Relaxed structures: Ag(111) on HfSiO4(100) (zircon structure)

The metal film is strained to fit the substrate, and the learned potential PET-MAD placed it. DFT then relaxed the substrate's upper half and the film's two nearest planes, with the rest of the film rigid.

The substrate's slab alone (18 Hf, 72 O and 18 Si atoms), relaxed in r2SCAN+rVV10:
108
Lattice="5.9641 0 0 0 19.6997 0 0 0 29.2846" pbc="T T F"
O 2.48 1.641 5.5
O 3.483 4.925 5.5
O 2.48 8.208 5.5
O 3.483 11.491 5.5
O 2.48 14.775 5.5
O 3.483 18.058 5.5
O 4.838 0.458 6.553
Si 3.689 1.641 6.557
O 4.838 2.825 6.553
O 1.126 3.742 6.553
Si 2.274 4.925 6.557
O 1.126 6.108 6.553
O 4.838 7.025 6.553
Si 3.689 8.208 6.557
O 4.838 9.391 6.553
O 1.126 10.308 6.553
Si 2.274 11.491 6.557
O 1.126 12.674 6.553
O 4.838 13.592 6.553
Si 3.689 14.775 6.557
O 4.838 15.958 6.553
O 1.126 16.875 6.553
Si 2.274 18.058 6.557
O 1.126 19.241 6.553
Hf 0.808 1.641 6.723
Hf 5.156 4.925 6.723
Hf 0.808 8.208 6.723
Hf 5.156 11.491 6.723
Hf 0.808 14.775 6.723
Hf 5.156 18.058 6.723
O 2.705 1.641 7.901
O 3.259 4.925 7.901
O 2.705 8.208 7.901
O 3.259 11.492 7.901
O 2.705 14.775 7.901
O 3.259 18.058 7.901
O 0.346 1.642 8.747
O 5.618 4.925 8.747
O 0.346 8.208 8.747
O 5.618 11.492 8.747
O 0.346 14.775 8.747
O 5.618 18.058 8.747
O 4.144 0.427 9.956
Hf 2.237 1.642 9.956
Si 5.219 1.642 9.956
O 4.144 2.856 9.956
O 1.82 3.711 9.956
Si 0.746 4.925 9.956
Hf 3.728 4.925 9.956
O 1.82 6.139 9.956
O 4.144 6.994 9.956
Hf 2.237 8.208 9.956
Si 5.219 8.208 9.956
O 4.144 9.423 9.956
O 1.82 10.277 9.956
Si 0.746 11.492 9.956
Hf 3.728 11.492 9.956
O 1.82 12.706 9.956
O 4.144 13.561 9.956
Hf 2.237 14.775 9.956
Si 5.219 14.775 9.956
O 4.144 15.989 9.956
O 1.82 16.844 9.956
Si 0.746 18.058 9.956
Hf 3.728 18.058 9.956
O 1.82 19.273 9.956
O 0.347 1.642 11.165
O 5.617 4.925 11.165
O 0.347 8.208 11.165
O 5.617 11.492 11.165
O 0.347 14.775 11.165
O 5.617 18.058 11.165
O 2.705 1.642 12.011
O 3.259 4.925 12.011
O 2.705 8.208 12.011
O 3.259 11.492 12.011
O 2.705 14.775 12.011
O 3.259 18.058 12.011
Hf 0.808 1.642 13.189
Hf 5.156 4.925 13.189
Hf 0.808 8.208 13.189
Hf 5.156 11.492 13.189
Hf 0.808 14.775 13.189
Hf 5.156 18.058 13.189
O 4.838 0.459 13.359
Si 3.689 1.642 13.354
O 4.838 2.825 13.358
O 1.125 3.742 13.358
Si 2.274 4.925 13.354
O 1.126 6.108 13.359
O 4.838 7.025 13.359
Si 3.689 8.208 13.354
O 4.838 9.391 13.358
O 1.125 10.308 13.358
Si 2.274 11.492 13.354
O 1.126 12.675 13.359
O 4.838 13.592 13.359
Si 3.689 14.775 13.354
O 4.838 15.958 13.358
O 1.125 16.875 13.358
Si 2.274 18.058 13.354
O 1.126 19.241 13.359
O 2.48 1.642 14.411
O 3.483 4.925 14.411
O 2.48 8.208 14.411
O 3.483 11.491 14.411
O 2.48 14.775 14.411
O 3.483 18.058 14.411

The strained film alone (64 Ag atoms), relaxed in r2SCAN+rVV10:
64
Lattice="5.9641 0 0 0 19.6997 0 0 0 29.2846" pbc="T T F"
Ag 1.366 1.937 16.662
Ag 4.348 1.937 16.662
Ag 2.857 4.399 16.662
Ag 5.839 4.399 16.662
Ag 1.366 6.862 16.662
Ag 4.348 6.862 16.662
Ag 2.857 9.324 16.662
Ag 5.839 9.324 16.662
Ag 1.366 11.787 16.662
Ag 4.348 11.787 16.662
Ag 2.857 14.249 16.662
Ag 5.839 14.249 16.662
Ag 1.366 16.712 16.662
Ag 4.348 16.712 16.662
Ag 2.857 19.174 16.662
Ag 5.839 19.174 16.662
Ag 1.367 0.234 18.977
Ag 4.349 0.234 18.977
Ag 2.858 2.697 18.977
Ag 5.84 2.697 18.977
Ag 1.367 5.159 18.977
Ag 4.349 5.159 18.977
Ag 2.858 7.622 18.977
Ag 5.84 7.622 18.977
Ag 1.367 10.084 18.977
Ag 4.349 10.084 18.977
Ag 2.858 12.547 18.977
Ag 5.84 12.547 18.977
Ag 1.367 15.009 18.977
Ag 4.349 15.009 18.977
Ag 2.858 17.471 18.977
Ag 5.84 17.472 18.977
Ag 2.861 0.998 21.291
Ag 5.843 0.998 21.291
Ag 1.37 3.46 21.291
Ag 4.352 3.46 21.291
Ag 2.861 5.923 21.291
Ag 5.843 5.923 21.291
Ag 1.37 8.385 21.291
Ag 4.352 8.385 21.291
Ag 2.861 10.848 21.291
Ag 5.843 10.848 21.291
Ag 1.37 13.31 21.291
Ag 4.352 13.31 21.291
Ag 2.861 15.773 21.291
Ag 5.843 15.773 21.291
Ag 1.37 18.235 21.291
Ag 4.352 18.235 21.291
Ag 1.37 1.819 23.644
Ag 4.352 1.819 23.644
Ag 2.861 4.281 23.644
Ag 5.843 4.281 23.644
Ag 1.37 6.744 23.644
Ag 4.352 6.744 23.644
Ag 2.861 9.206 23.644
Ag 5.843 9.206 23.644
Ag 1.37 11.669 23.644
Ag 4.352 11.669 23.644
Ag 2.861 14.131 23.644
Ag 5.843 14.131 23.644
Ag 1.37 16.593 23.644
Ag 4.352 16.593 23.644
Ag 2.861 19.056 23.644
Ag 5.843 19.056 23.644
